Relaxed point defects in TiSn3O8 (P2)

Each is one defect in a periodic cell, named by the atoms that it adds and removes. Nearby atoms may have rearranged, and its site needn't be the most stable one. Unless it was free, the lattice is the bulk crystal's, which may come from another functional.

One interstitial H atom (HO64Sn24Ti8, charge +1), loosely relaxed in r2SCAN+rVV10:
97
Lattice="9.3679 -5.679 -0.0125 -9.3679 -5.679 0.0125 0.0496 -5.679 -10.2617" pbc="T T T"
Sn -2.278 -13.23 -10.251
Sn -2.329 -7.597 -10.25
O 1.13 -14.797 -9.371
O -3.557 -11.939 -9.38
O 1.115 -11.929 -9.38
O 5.801 -11.938 -9.404
O -3.431 -9.197 -9.409
O 1.277 -9.182 -9.427
O 5.992 -9.173 -9.427
O 1.106 -6.258 -9.409
H 0.265 -14.326 -9.044
O 8.354 -10.758 -8.677
O 3.685 -10.735 -8.659
O -1.066 -13.666 -8.594
O 3.438 -13.605 -8.57
O -5.722 -10.743 -8.641
O -1.016 -10.74 -8.641
O -1.225 -7.928 -8.564
O 3.472 -7.926 -8.57
Sn -4.643 -12.283 -7.69
Sn 4.722 -12.284 -7.704
Sn -6.961 -9.494 -7.65
Sn -2.3 -9.495 -7.682
Sn 2.402 -9.485 -7.696
Sn 7.077 -9.521 -7.695
Sn 0.046 -6.615 -7.689
Sn 0.058 -12.218 -7.649
O 6.053 -7.897 -6.892
O 1.313 -13.588 -6.834
O -3.377 -7.918 -6.831
O 1.323 -7.913 -6.833
O 1.087 -5.048 -6.757
O -3.598 -10.732 -6.744
O 1.105 -10.7 -6.725
O 5.772 -10.738 -6.749
O -1.04 -11.907 -5.982
O 3.653 -11.923 -6.007
O -1.187 -9.161 -5.958
O 3.508 -9.161 -5.964
O 8.185 -9.177 -5.979
O -1.032 -6.242 -6.003
O 3.659 -6.248 -6.003
O -5.862 -9.166 -5.941
Sn 7.056 -7.548 -5.151
Ti -4.639 -10.375 -5.123
Ti 4.706 -10.376 -5.13
Ti 0.028 -10.339 -5.111
Sn -6.982 -7.542 -5.118
Sn -2.315 -7.528 -5.128
Sn 2.381 -7.537 -5.123
Ti 0.035 -4.693 -5.126
O 1.104 -11.921 -4.286
O -3.429 -9.171 -4.299
O 1.253 -9.163 -4.284
O 5.933 -9.174 -4.32
O 1.095 -6.244 -4.261
O 5.787 -6.249 -4.277
O 1.252 -3.493 -4.299
O -3.593 -6.245 -4.248
O -1.019 -10.738 -3.501
O 3.648 -10.733 -3.511
O -1.031 -5.062 -3.515
O 3.662 -5.057 -3.525
O -5.935 -7.922 -3.409
O -1.243 -7.925 -3.43
O 3.435 -7.918 -3.414
O 8.111 -7.936 -3.449
Sn 0.038 -12.322 -2.621
Sn -2.326 -9.487 -2.573
Sn 2.359 -9.492 -2.554
Sn -4.666 -6.61 -2.555
Sn 0.019 -6.608 -2.565
Sn 4.717 -6.599 -2.58
Sn -2.334 -3.828 -2.572
Sn 2.365 -3.829 -2.57
O -3.393 -7.923 -1.691
O 1.277 -7.926 -1.684
O 5.949 -7.942 -1.714
O 1.275 -2.261 -1.702
O 1.065 -10.765 -1.624
O -3.632 -5.053 -1.604
O 1.073 -5.066 -1.607
O 5.771 -5.058 -1.62
O -5.742 -6.258 -0.855
O -1.05 -6.265 -0.859
O 8.288 -6.315 -0.917
O 3.648 -6.228 -0.884
O -1.217 -9.217 -0.82
O 3.414 -9.19 -0.785
O -1.23 -3.514 -0.83
O 3.478 -3.499 -0.838
Ti -0.102 -10.562 -0.094
Sn 2.367 -7.492 -0.018
Ti -4.692 -4.716 0.006
Ti 0.006 -4.693 -0.002
Ti 4.705 -4.684 -0.008
Sn 2.35 -1.88 -0.004

One interstitial H atom (HO64Sn24Ti8, charge -1), relaxed in r2SCAN+rVV10:
97
Lattice="9.3679 -5.679 -0.0125 -9.3679 -5.679 0.0125 0.0496 -5.679 -10.2617" pbc="T T T"
Sn -2.265 -13.213 -10.253
Sn 2.385 -7.58 -10.259
Ti -4.645 -10.391 -10.246
O 0.995 -11.999 -9.452
O 1.25 -9.206 -9.472
O 6.046 -9.145 -9.48
O 1.28 -14.873 -9.436
O -3.592 -11.95 -9.388
O 5.873 -11.969 -9.443
O -3.424 -9.201 -9.424
O 1.118 -6.273 -9.389
O -1.058 -10.755 -8.661
O 8.372 -10.743 -8.651
O 4.047 -10.583 -8.704
O 3.445 -13.563 -8.566
O -5.707 -10.734 -8.632
O -1.222 -7.953 -8.551
O -1.217 -13.595 -8.536
O 3.423 -7.948 -8.548
H 2.307 -11.293 -7.894
Sn -4.671 -12.309 -7.691
Sn 4.764 -12.258 -7.749
Sn 2.369 -9.594 -7.697
Sn -6.995 -9.481 -7.686
Sn -2.321 -9.505 -7.684
Sn 7.063 -9.499 -7.717
Sn 0.044 -6.631 -7.696
Sn -0.01 -12.251 -7.641
O 1.295 -13.573 -6.836
O 1.305 -7.961 -6.847
O 5.955 -7.957 -6.844
O -3.41 -7.928 -6.842
O 1.083 -5.058 -6.756
O 5.829 -10.768 -6.714
O -3.631 -10.745 -6.747
O 0.792 -10.649 -6.618
O -1.133 -11.956 -5.956
O 3.695 -11.96 -5.997
O 8.167 -9.194 -5.975
O -1.03 -6.274 -5.998
O 3.621 -6.271 -6.01
O -5.902 -9.187 -5.95
O -1.284 -9.154 -5.931
O 3.479 -9.214 -5.943
Ti -4.675 -10.397 -5.122
Ti 4.694 -10.412 -5.141
Ti -0.063 -10.335 -5.06
Sn 2.356 -7.58 -5.141
Sn 7.009 -7.588 -5.121
Sn -7.01 -7.535 -5.12
Sn -2.353 -7.54 -5.136
Ti 0.021 -4.707 -5.144
O 1.07 -11.936 -4.251
O -3.475 -9.189 -4.288
O 1.22 -9.164 -4.258
O 5.918 -9.211 -4.297
O 1.092 -6.264 -4.275
O 5.722 -6.285 -4.283
O 1.236 -3.505 -4.309
O -3.591 -6.263 -4.216
O -1.104 -10.793 -3.46
O 3.635 -10.762 -3.516
O -1.04 -5.081 -3.534
O 3.631 -5.076 -3.516
O 8.101 -7.961 -3.429
O -5.947 -7.931 -3.427
O -1.26 -7.946 -3.445
O 3.423 -7.941 -3.428
Sn 0 -12.312 -2.566
Sn -2.338 -9.493 -2.559
Sn 2.35 -9.514 -2.564
Sn 0.012 -6.626 -2.589
Sn 4.689 -6.628 -2.562
Sn -2.336 -3.861 -2.562
Sn 2.346 -3.829 -2.576
Sn -4.688 -6.628 -2.54
O 5.954 -7.961 -1.721
O -3.412 -7.941 -1.686
O 1.273 -7.932 -1.709
O 5.797 -5.112 -1.668
O 1.274 -2.262 -1.71
O 1.063 -10.756 -1.617
O -3.644 -5.077 -1.602
O 1.058 -5.079 -1.631
O -5.767 -6.265 -0.852
O 3.619 -6.25 -0.865
O 8.334 -6.283 -0.863
O -1.111 -6.245 -0.935
O 3.472 -3.489 -0.871
O -1.19 -9.182 -0.84
O 3.456 -9.185 -0.831
O -1.228 -3.53 -0.843
Ti 4.755 -4.66 -0.058
Ti 0.001 -10.398 -0.002
Sn 2.33 -7.55 -0.012
Ti 0.009 -4.735 -0.003
Sn -2.316 -1.915 -0.018

One interstitial H atom (HO64Sn24Ti8, charge +1), loosely relaxed in HSE06:
97
Lattice="9.3679 -5.679 -0.0125 -9.3679 -5.679 0.0125 0.0496 -5.679 -10.2617" pbc="T T T"
Sn -2.279 -13.232 -10.251
Ti -4.645 -10.392 -10.254
Sn -2.331 -7.603 -10.246
O 1.129 -14.802 -9.365
O 5.789 -11.952 -9.409
O -3.568 -11.949 -9.384
O 1.115 -11.938 -9.383
O -3.425 -9.21 -9.413
O 1.281 -9.194 -9.435
O 5.993 -9.185 -9.433
O 1.092 -6.27 -9.417
H 0.301 -14.332 -9.037
O 3.691 -10.723 -8.657
O 8.354 -10.75 -8.677
O -1.084 -13.651 -8.592
O 3.431 -13.595 -8.566
O -5.715 -10.727 -8.634
O -1.005 -10.73 -8.634
O -1.235 -7.918 -8.559
O 3.458 -7.911 -8.566
Sn -4.643 -12.279 -7.69
Sn 4.725 -12.276 -7.703
Sn 0.061 -12.219 -7.653
Sn -2.298 -9.492 -7.681
Sn 2.4 -9.479 -7.699
Sn 7.077 -9.512 -7.698
Sn 0.047 -6.608 -7.692
Sn -6.955 -9.488 -7.641
O 6.056 -7.891 -6.889
O 1.329 -13.577 -6.833
O 5.768 -10.724 -6.754
O -3.366 -7.908 -6.834
O 1.331 -7.902 -6.837
O 1.083 -5.036 -6.76
O -3.605 -10.721 -6.746
O 1.098 -10.691 -6.73
O -1.026 -11.926 -5.979
O 3.664 -11.936 -6.003
O -1.192 -9.179 -5.951
O 3.5 -9.179 -5.96
O 8.18 -9.195 -5.976
O -1.022 -6.257 -6
O 3.669 -6.263 -6
O -5.864 -9.179 -5.933
Sn 7.059 -7.553 -5.152
Ti -4.638 -10.382 -5.121
Ti 4.708 -10.378 -5.131
Ti 0.029 -10.345 -5.111
Sn -6.98 -7.542 -5.115
Sn -2.314 -7.531 -5.128
Sn 2.379 -7.541 -5.126
Ti 0.035 -4.699 -5.125
O 1.097 -11.935 -4.285
O -3.425 -9.188 -4.305
O 1.256 -9.179 -4.287
O 5.939 -9.188 -4.322
O -3.603 -6.259 -4.252
O 1.085 -6.26 -4.264
O 5.779 -6.266 -4.282
O 1.258 -3.51 -4.303
O -1.015 -10.729 -3.502
O 3.655 -10.719 -3.507
O -1.025 -5.049 -3.511
O 3.668 -5.047 -3.521
O -5.943 -7.911 -3.406
O -1.255 -7.911 -3.426
O 3.425 -7.907 -3.414
O 8.103 -7.925 -3.446
Sn 0.036 -12.317 -2.621
Sn -2.328 -9.481 -2.575
Sn 2.358 -9.486 -2.553
Sn -4.667 -6.601 -2.553
Sn 0.018 -6.602 -2.564
Sn 4.717 -6.595 -2.583
Sn -2.333 -3.823 -2.571
Sn 2.366 -3.823 -2.57
O -3.383 -7.909 -1.696
O 1.29 -7.91 -1.686
O 5.964 -7.927 -1.718
O 1.287 -2.244 -1.71
O 1.051 -10.752 -1.628
O 1.065 -5.051 -1.611
O -3.642 -5.036 -1.606
O 5.759 -5.045 -1.629
O -5.734 -6.265 -0.85
O -1.041 -6.277 -0.855
O 8.291 -6.322 -0.912
O 3.657 -6.239 -0.883
O -1.227 -9.233 -0.822
O 3.408 -9.198 -0.784
O -1.234 -3.527 -0.826
O 3.473 -3.512 -0.833
Ti -0.116 -10.569 -0.103
Sn 2.373 -7.489 -0.018
Ti 0.005 -4.697 0
Ti 4.703 -4.687 -0.012
Sn 2.349 -1.879 -0.006

One interstitial H atom (HO64Sn24Ti8, atomic moments summing to 0.9 μB), loosely relaxed in HSE06:
97
Lattice="9.3679 -5.679 -0.0125 -9.3679 -5.679 0.0125 0.0496 -5.679 -10.2617" pbc="T T T"
O -3.553 -11.954 -9.389
O 5.773 -11.956 -9.415
O 1.116 -11.933 -9.382
O -3.419 -9.202 -9.423
O 1.278 -9.196 -9.436
O 5.979 -9.187 -9.425
O 1.118 -6.276 -9.393
O 1.177 -14.763 -9.327
H 0.314 -14.337 -9.01
O 3.684 -10.724 -8.652
O -1.081 -13.652 -8.588
O 3.448 -13.593 -8.556
O 8.312 -10.78 -8.588
O -5.701 -10.724 -8.631
O -1.008 -10.733 -8.641
O -1.233 -7.931 -8.565
O 3.465 -7.915 -8.568
Sn -4.633 -12.284 -7.7
Sn 4.724 -12.27 -7.7
Sn 0.06 -12.219 -7.657
Sn -2.3 -9.492 -7.692
Sn 2.393 -9.476 -7.704
Sn 7.089 -9.517 -7.69
Sn 0.032 -6.593 -7.698
Sn -6.948 -9.489 -7.634
O 6.056 -7.896 -6.884
O 1.328 -13.576 -6.829
O -3.364 -7.904 -6.837
O 1.325 -7.895 -6.843
O -3.604 -10.722 -6.748
O 1.095 -10.69 -6.738
O 5.761 -10.723 -6.745
O 1.099 -5.039 -6.738
O -1.04 -11.919 -5.997
O 3.658 -11.935 -6
O -1.197 -9.177 -5.962
O 3.499 -9.172 -5.967
O 8.185 -9.188 -5.955
O -1.009 -6.264 -5.973
O 3.672 -6.266 -6.006
O -5.857 -9.176 -5.928
Ti -4.635 -10.386 -5.121
Ti 0.02 -10.35 -5.11
Ti 4.706 -10.376 -5.134
Sn 7.065 -7.551 -5.149
Sn -6.988 -7.542 -5.113
Sn -2.315 -7.536 -5.129
Sn 2.371 -7.539 -5.131
Ti 0.037 -4.703 -5.12
O 1.073 -11.945 -4.306
O -3.429 -9.188 -4.304
O 1.251 -9.171 -4.308
O 5.935 -9.185 -4.321
O -3.602 -6.259 -4.257
O 5.773 -6.269 -4.281
O 1.263 -3.512 -4.298
O 1.095 -6.257 -4.248
O -1.035 -10.727 -3.531
O 3.66 -10.721 -3.522
O 8.107 -7.929 -3.451
O -1.024 -5.053 -3.503
O 3.665 -5.052 -3.524
O -5.946 -7.91 -3.407
O -1.257 -7.909 -3.435
O 3.423 -7.914 -3.422
Sn 0.032 -12.307 -2.604
Sn -2.326 -9.484 -2.569
Sn 2.35 -9.494 -2.563
Sn -4.672 -6.596 -2.558
Sn 0.015 -6.611 -2.555
Sn 4.709 -6.602 -2.578
Sn -2.329 -3.818 -2.569
Sn 2.366 -3.829 -2.564
O 1.098 -10.783 -1.713
O -3.407 -7.905 -1.707
O 1.293 -7.915 -1.682
O 5.946 -7.94 -1.719
O 1.292 -2.264 -1.709
O 1.067 -5.061 -1.609
O -3.639 -5.037 -1.613
O 5.74 -5.044 -1.631
O 8.268 -6.343 -0.953
O -1.259 -9.174 -0.868
O -1.048 -6.268 -0.856
O 3.641 -6.241 -0.885
O 3.416 -9.199 -0.784
O -5.726 -6.267 -0.845
O -1.233 -3.536 -0.828
O 3.473 -3.512 -0.83
Ti -0.07 -10.533 -0.097
Sn -2.322 -7.575 -0.002
Sn 2.372 -7.501 -0.007
Ti -4.687 -4.711 0.004
Ti 0.002 -4.699 -0.005
Ti 4.705 -4.689 -0.007
Sn -2.36 -1.895 -0.002
Sn 2.341 -1.873 -0.005

One interstitial H atom (HO64Sn24Ti8, charge -1), loosely relaxed in HSE06:
97
Lattice="9.3679 -5.679 -0.0125 -9.3679 -5.679 0.0125 0.0496 -5.679 -10.2617" pbc="T T T"
Sn -2.267 -13.219 -10.254
Ti 0.063 -10.411 -10.261
Ti -4.641 -10.392 -10.246
O 1.25 -9.209 -9.482
O 6.055 -9.159 -9.484
O 1.285 -14.885 -9.436
O -3.599 -11.962 -9.388
O 0.997 -12 -9.448
O 5.865 -11.991 -9.446
O -3.417 -9.219 -9.427
O 1.109 -6.285 -9.393
O -1.044 -10.741 -8.652
O 8.38 -10.731 -8.651
O 4.051 -10.596 -8.718
O 3.43 -13.551 -8.564
O -5.699 -10.722 -8.631
O 3.415 -7.938 -8.551
O -1.229 -13.583 -8.533
O -1.229 -7.943 -8.546
H 2.307 -11.25 -7.88
Sn -4.673 -12.304 -7.691
Sn 4.765 -12.258 -7.75
Sn 2.368 -9.57 -7.695
Sn -6.995 -9.478 -7.685
Sn -2.321 -9.501 -7.682
Sn 7.065 -9.496 -7.718
Sn 0.043 -6.624 -7.697
Sn -0.013 -12.252 -7.641
O 5.964 -7.947 -6.85
O 1.307 -13.56 -6.837
O -3.398 -7.915 -6.846
O 1.314 -7.947 -6.848
O 1.076 -5.046 -6.757
O 5.815 -10.753 -6.725
O -3.637 -10.735 -6.748
O 0.776 -10.652 -6.612
O -1.126 -11.978 -5.952
O 3.699 -11.969 -5.995
O 8.163 -9.212 -5.972
O -1.023 -6.285 -5.996
O 3.63 -6.285 -6.005
O -5.906 -9.2 -5.949
O -1.294 -9.166 -5.925
O 3.476 -9.219 -5.937
Ti -4.674 -10.397 -5.121
Ti 4.692 -10.409 -5.147
Ti -0.059 -10.345 -5.068
Sn 2.354 -7.581 -5.136
Sn 7.008 -7.59 -5.125
Sn -7.008 -7.539 -5.117
Sn -2.35 -7.544 -5.135
Ti 0.019 -4.709 -5.143
O 1.063 -11.955 -4.25
O -3.473 -9.203 -4.292
O 1.224 -9.178 -4.262
O 5.923 -9.222 -4.304
O 1.078 -6.279 -4.276
O 5.714 -6.298 -4.286
O 1.242 -3.523 -4.312
O -3.603 -6.275 -4.227
O -1.094 -10.78 -3.456
O 3.644 -10.747 -3.514
O -1.035 -5.067 -3.528
O 3.638 -5.064 -3.516
O -5.955 -7.921 -3.423
O -1.273 -7.935 -3.438
O 3.413 -7.93 -3.425
O 8.092 -7.948 -3.429
Sn 0 -12.308 -2.564
Sn -2.339 -9.493 -2.559
Sn 2.35 -9.508 -2.564
Sn 0.007 -6.622 -2.586
Sn 4.688 -6.624 -2.564
Sn -2.337 -3.849 -2.563
Sn 2.348 -3.826 -2.575
Sn -4.687 -6.621 -2.543
O -3.403 -7.93 -1.693
O 1.282 -7.92 -1.712
O 5.965 -7.947 -1.723
O 5.786 -5.099 -1.671
O 1.285 -2.251 -1.717
O 1.058 -10.744 -1.619
O -3.647 -5.064 -1.607
O 1.05 -5.067 -1.633
O -1.097 -6.26 -0.921
O 3.625 -6.27 -0.867
O 8.344 -6.296 -0.859
O 3.467 -3.504 -0.867
O -1.193 -9.197 -0.837
O 3.452 -9.201 -0.827
O -5.753 -6.278 -0.848
O -1.234 -3.541 -0.838
Ti 0.002 -10.397 -0.005
Sn 2.327 -7.552 -0.014
Ti 4.75 -4.67 -0.049
Sn -2.314 -1.918 -0.015
Sn 2.336 -1.901 -0.003
